Relaxed surfaces of Sr2MnAlO5 (Ima2)

Miller indices refer to the conventional cell with roughly a = 15.7 Å, b = 5.5 Å, c = 5.4 Å. A slab's termination, or an adsorbate's site, needn't be the most stable one. Unless it was free, the lattice is the bulk crystal's, which may come from another functional.

A (110) slab (8 Al, 8 Mn, 40 O and 16 Sr atoms, net moment 4 μB), relaxed in r2SCAN with the first 30 atoms held:
72
Lattice="8.849 0 0 -3.215 10.1716 0 0 0 25.8323" pbc="T T F"
Sr 7.287 2.316 10.984
Sr 5.68 7.401 10.984
Al 4.434 4.023 11.228
Al 2.826 9.109 11.228
O 5.999 4.809 11.358
O 4.391 9.895 11.358
O 0.97 1.728 11.59
O 0.161 4.269 11.573
O -0.637 6.814 11.59
O -1.447 9.355 11.573
Sr 3.386 1.082 12.4
O 3.131 3.902 12.399
Sr 1.779 6.168 12.4
O 1.523 8.988 12.399
Mn 0.91 3.113 12.916
Mn -0.698 8.198 12.916
Sr 0.05 0.028 13.432
O 7.487 2.482 13.433
Sr -1.557 5.114 13.432
O 5.88 7.568 13.433
O 1.656 1.945 14.242
O 0.049 7.031 14.242
O 0.858 4.489 14.26
O -0.749 9.575 14.26
O 4.62 1.576 14.474
O 3.012 6.662 14.474
Al 6.352 1.832 14.604
Al 4.744 6.918 14.604
Sr 3.39 3.881 14.848
Sr 1.783 8.967 14.848
Mn 5.853 7.481 8.038
O 5.404 1.751 8.055
O 3.963 7.329 8.14
Sr 3.959 10.072 8.32
Sr 5.784 4.131 8.353
O -1.797 6.401 8.988
O -2.506 9.082 9.064
O 0.005 1.376 9.18
O -0.914 3.921 9.188
O 1.277 6.113 9.332
Al 4.449 1.197 9.387
Al 2.993 6.414 9.36
O 2.691 0.876 9.548
Sr 1.455 3.421 9.563
Sr -0.025 8.276 9.645
O 3.754 4.808 9.695
O 2.006 9.81 9.786
Mn 1.015 0.367 10.207
Mn -0.77 5.366 10.262
O 4.781 2.35 10.699
O 3.237 7.419 10.813
O 5.38 5.295 15.045
O 7.022 0.261 15.135
Mn 2.406 0.758 15.616
Mn 1.009 5.944 15.575
O 6.464 2.835 16.131
O 5.026 7.96 16.055
Sr 0.219 3.031 16.19
O 0.72 0.305 16.274
Sr -1.213 7.864 16.282
Al 4.753 9.673 16.445
Al 6.165 4.585 16.482
O -1.091 5.284 16.506
O 0.203 9.91 16.634
O 1.181 7.37 16.669
O 2.721 2.203 16.785
O 1.996 4.861 16.819
Sr 5.181 1.103 17.43
Sr 3.311 7.021 17.565
O 4.875 4.685 17.728
Mn 3.23 3.74 17.784
O 3.661 9.616 17.786

A (110) slab (8 Al, 8 Mn, 40 O and 16 Sr atoms, net moment 4 μB), relaxed in r2SCAN:
72
Lattice="5.3338 0 0 0 16.8751 0 0 0 25.8323" pbc="T T F"
O 4.81 5.693 7.831
Mn 2.678 16.311 7.977
Sr 2.822 6.939 8.073
O 2.633 14.368 8.311
Sr 0.025 15.082 8.647
O 4.051 0.306 8.91
O 1.32 0.297 8.975
Al 0.086 4.815 9.16
O 1.387 8.682 9.293
O 3.941 8.704 9.32
O 0.005 3.049 9.366
Sr 2.639 2.653 9.514
Al 2.886 12.991 9.519
O 1.827 5.178 9.557
O 2.583 11.253 9.642
Sr 5.324 10.671 9.712
O 4.65 13.113 9.781
Mn 5.32 1.102 10.074
Mn 2.639 9.187 10.406
O 4.503 5.365 10.622
O 1.938 13.661 10.859
Al 2.791 5.582 11.005
Sr 2.657 16.093 11.04
Sr 5.328 7.616 11.099
O 2.61 7.353 11.305
Al 0.195 13.686 11.259
O 5.158 15.398 11.26
O 1.31 1.468 11.416
O 3.955 1.489 11.399
O 1.295 9.798 11.801
O 3.99 9.81 11.778
Sr 5.314 3.612 12.22
O 2.449 4.363 12.206
Sr 2.638 11.853 12.532
O 5.233 12.481 12.461
Mn 2.63 1.872 12.775
Mn 5.297 10.177 13.058
Sr 5.305 0.196 13.3
O 2.566 16.443 13.371
O 5.116 7.685 13.626
Sr 2.648 8.437 13.612
O 3.962 2.251 14.031
O 1.323 2.239 14.054
O 1.289 10.56 14.433
O 3.977 10.581 14.417
O 5.277 4.696 14.527
O 2.491 13.526 14.573
Al 2.862 15.237 14.573
Sr 2.662 4.433 14.733
Al 0.124 6.467 14.828
Sr 5.324 12.831 14.792
O 4.605 15.263 14.974
O 1.836 6.683 15.211
Mn 5.306 2.862 15.427
Mn 2.653 10.947 15.758
Sr 2.657 1.378 16.12
O 1.983 15.811 16.051
O 5.249 0.796 16.191
O 4.494 6.871 16.276
Sr 5.305 9.395 16.319
Al 0.219 15.932 16.313
O 1.274 3.345 16.512
O 4.054 3.367 16.539
O 2.672 8.999 16.467
Al 2.753 7.233 16.672
O 1.384 11.743 16.923
O 3.987 11.752 16.858
Sr 2.692 13.842 17.185
O 5.299 14.556 17.521
Sr 0.155 5.109 17.759
Mn 0.011 12.613 17.855
O 2.143 6.356 18.002

A (110) slab (4 Al, 4 Mn, 20 O and 8 Sr atoms, net moment 2 μB), relaxed in r2SCAN with the first 15 atoms held:
36
Lattice="5.3338 0 0 2.6669 8.4376 0 0 0 25.3162" pbc="T T F"
O 4.558 5.296 10.812
Sr 5.322 7.646 10.984
Al 2.834 5.44 11.228
O 2.556 7.169 11.358
O 1.312 1.44 11.573
O 3.979 1.446 11.59
Sr 5.322 3.555 12.4
O 2.556 4.161 12.399
Mn 2.64 1.806 12.916
Sr 5.322 0.056 13.432
O 5.223 7.887 13.433
O 3.979 2.165 14.242
O 1.312 2.171 14.26
O 5.223 4.88 14.474
Al 5.501 6.609 14.604
Mn 5.333 8.085 7.96
O 5.224 6.144 8.216
Sr 2.692 6.79 8.517
O 4.035 0.349 9.02
O 1.305 0.391 9.04
O 5.192 3.074 9.298
Al 5.491 4.774 9.394
Sr 2.668 2.543 9.714
O 1.907 4.942 9.742
Mn 5.316 1.039 10.283
Sr 2.672 4.367 14.946
O 7.245 6.774 14.966
Mn 5.314 2.524 15.673
O 4.551 7.109 16.07
O 5.296 0.735 16.242
Sr 2.651 1.169 16.313
Al 2.8 7.356 16.414
O 1.267 3.183 16.677
O 4.064 3.2 16.695
Sr 5.458 5.191 17.533
O 2.218 6.377 17.683

A (010) slab (8 Al, 8 Mn, 40 O and 16 Sr atoms), relaxed in r2SCAN:
72
Lattice="5.3338 0 0 0 15.9468 0 0 0 26.4585" pbc="T T F"
O 4.132 7.993 7.939
O 1.202 15.859 8.02
O 4.602 4.034 8.17
Al 3.043 4.242 8.776
O 2.551 10.207 8.941
O 2.663 13.557 8.933
Sr 0.095 1.955 9.026
Sr 0.064 6.142 8.98
Sr 0.041 9.716 9.013
O 2.571 5.883 9.103
Mn 2.825 8.054 9.104
Sr 5.252 14.088 9.091
Mn 2.44 15.535 9.208
O 2.277 2.899 9.466
Al 2.861 11.864 9.516
O 4.616 11.852 9.852
O 4.013 15.873 10.286
O 1.304 8.03 10.381
O 4.02 8.082 10.627
O 1.321 15.861 10.684
O 1.912 11.937 11.01
O 5.156 5.454 11.343
Al 0.176 11.886 11.418
O 5.174 2.348 11.532
Sr 2.587 1.887 11.684
Sr 2.7 6.12 11.685
Mn 5.209 0.142 11.844
Mn 0.049 7.89 11.841
Sr 2.678 9.73 11.948
Sr 2.595 14.101 12.032
O 5.252 10.321 12.128
O 5.142 13.468 12.066
Al 0.1 3.962 12.202
O 1.786 4.015 12.765
O 3.797 0.14 13.123
O 1.438 7.75 13.153
O 1.13 0.139 13.333
O 4.105 7.75 13.303
O 4.453 4.015 13.69
Al 2.766 3.962 14.253
O 2.584 10.321 14.325
O 2.476 13.468 14.392
Sr 5.262 14.101 14.426
Sr 0.011 9.73 14.506
Mn 2.542 0.143 14.613
Mn 2.716 7.891 14.614
Sr 5.254 1.888 14.772
Sr 0.033 6.12 14.771
O 2.507 2.348 14.923
Al 2.843 11.884 15.038
O 2.488 5.454 15.112
O 4.579 11.935 15.445
O 1.353 8.084 15.828
O 3.988 15.862 15.772
O 3.971 8.031 16.075
O 1.347 15.874 16.17
O 1.949 11.85 16.603
Al 0.194 11.863 16.939
O 4.944 2.9 16.989
Mn 5.107 15.536 17.249
Sr 2.763 1.955 17.43
O 5.238 5.884 17.353
Mn 0.159 8.054 17.352
Sr 2.708 9.716 17.447
Sr 2.586 14.088 17.362
Sr 2.731 6.142 17.476
O 5.218 10.207 17.516
O 5.331 13.557 17.52
Al 0.376 4.242 17.679
O 1.935 4.034 18.285
O 3.869 15.858 18.436
O 1.465 7.993 18.517

A (211) slab (6 Al, 6 Mn, 30 O and 12 Sr atoms), relaxed in r2SCAN with the first 18 atoms held:
54
Lattice="7.6758 0 0 -0.1315 8.848 0 0 0 24.9252" pbc="T T F"
O 1.148 3.579 11.233
O 3.794 7.936 11.156
Mn 1.872 8.025 11.188
Mn 5.71 8.025 11.188
O -0.044 8.105 11.238
O 5.697 1.447 11.996
Sr -0.053 5.572 12.083
Sr 3.907 5.522 12.189
O 2.264 1.277 12.349
Al 1.576 2.832 12.787
O 1.927 7.11 12.873
O 5.765 7.279 12.954
Al 5.999 2.587 13.296
O 5.697 4.315 13.375
O 0.062 2.427 13.629
Sr 3.917 0.008 13.663
O 2.264 4.145 13.728
Sr 0.069 8.805 13.769
O 7.636 0.95 7.713
O 3.827 1.073 7.768
O 5.249 5.712 7.882
Mn 1.86 1.275 7.966
Mn 5.75 1.301 7.971
O 1.657 2.94 8.641
Sr 3.638 7.281 8.635
Sr 7.276 6.989 8.658
O 5.836 2.88 8.956
Al 5.241 4.586 9.202
O 5.627 8.725 9.406
O 1.947 0.03 9.482
O 1.587 5.933 9.615
Al 1.983 4.245 9.769
O 3.715 4.179 10.068
Sr 7.625 1.651 10.286
Sr 3.877 1.687 10.364
O 5.966 5.69 10.416
Mn 1.946 6.188 14.609
O 0.069 6.308 14.598
Mn 5.827 6.298 14.639
O 3.856 6.372 14.637
O 5.193 1.927 14.799
Sr 3.967 3.979 15.507
O 5.817 8.205 15.592
O 1.949 8.657 15.737
Sr 0.241 3.632 15.936
Al 5.725 0.975 16.248
O 5.843 5.523 16.366
O 1.93 5.763 16.423
Al 2.684 1.148 16.63
O 2.312 2.76 16.633
Sr 0.06 7.387 16.84
O 7.223 1.449 16.905
Sr 3.936 7.094 16.925
O 4.245 0.708 17.242

A (310) slab (6 Al, 6 Mn, 30 O and 12 Sr atoms, net moment 1.4 μB), relaxed in r2SCAN with the first 21 atoms held:
54
Lattice="5.3338 0 0 2.6669 11.4947 0 0 0 26.8734" pbc="T T F"
Sr 5.322 1.325 11.293
O 3.979 10.559 11.516
O 6.646 10.573 11.529
Al 5.501 5.046 11.872
Sr 5.322 8.304 12.004
O 1.891 5.363 12.177
Mn 2.64 0 12.547
O 5.223 3.446 12.541
O 2.556 8.048 12.554
O 4.558 6.132 12.917
Sr 2.655 3.191 13.09
Al 2.834 6.449 13.222
O 1.312 0.936 13.578
O 3.979 0.922 13.565
Sr 2.655 10.17 13.801
O 5.223 9.63 14.077
Mn 5.307 1.988 14.461
O 2.556 5.841 14.846
Sr 5.322 5.301 15.122
O 1.312 3.04 15.345
O 3.979 3.054 15.358
O 6.256 6.578 7.749
O 1.947 1.297 8.013
Sr 5.573 4.385 8.107
Al 0.317 0.898 8.247
O 4.599 2.166 8.66
O 2.504 4.044 8.81
O 2.593 10.921 8.925
Mn 5.372 7.464 8.97
Al 2.869 2.396 9.117
Sr 5.37 10.649 9.381
O 3.97 8.413 9.796
Sr 2.619 6.191 9.91
O 6.643 8.449 9.871
O 5.191 5.624 10.206
Mn 2.661 9.479 10.628
O 2.641 1.697 10.726
Al 5.474 9.071 15.744
Sr 2.657 0.845 15.814
O 7.194 9.413 16.125
O 5.311 0.632 16.242
O 5.129 7.432 16.274
Mn 2.641 3.934 16.499
Sr 2.588 7.145 16.938
O 4.556 10.137 16.851
Al 2.832 10.593 17.087
O 1.306 4.904 17.28
O 3.951 4.944 17.327
O 2.641 2.564 17.621
Sr 5.303 2.71 17.618
Mn 5.322 6.122 18.053
O 7.752 10.535 18.749
O 6.256 7.397 18.921
Sr 5.641 9.614 19.057
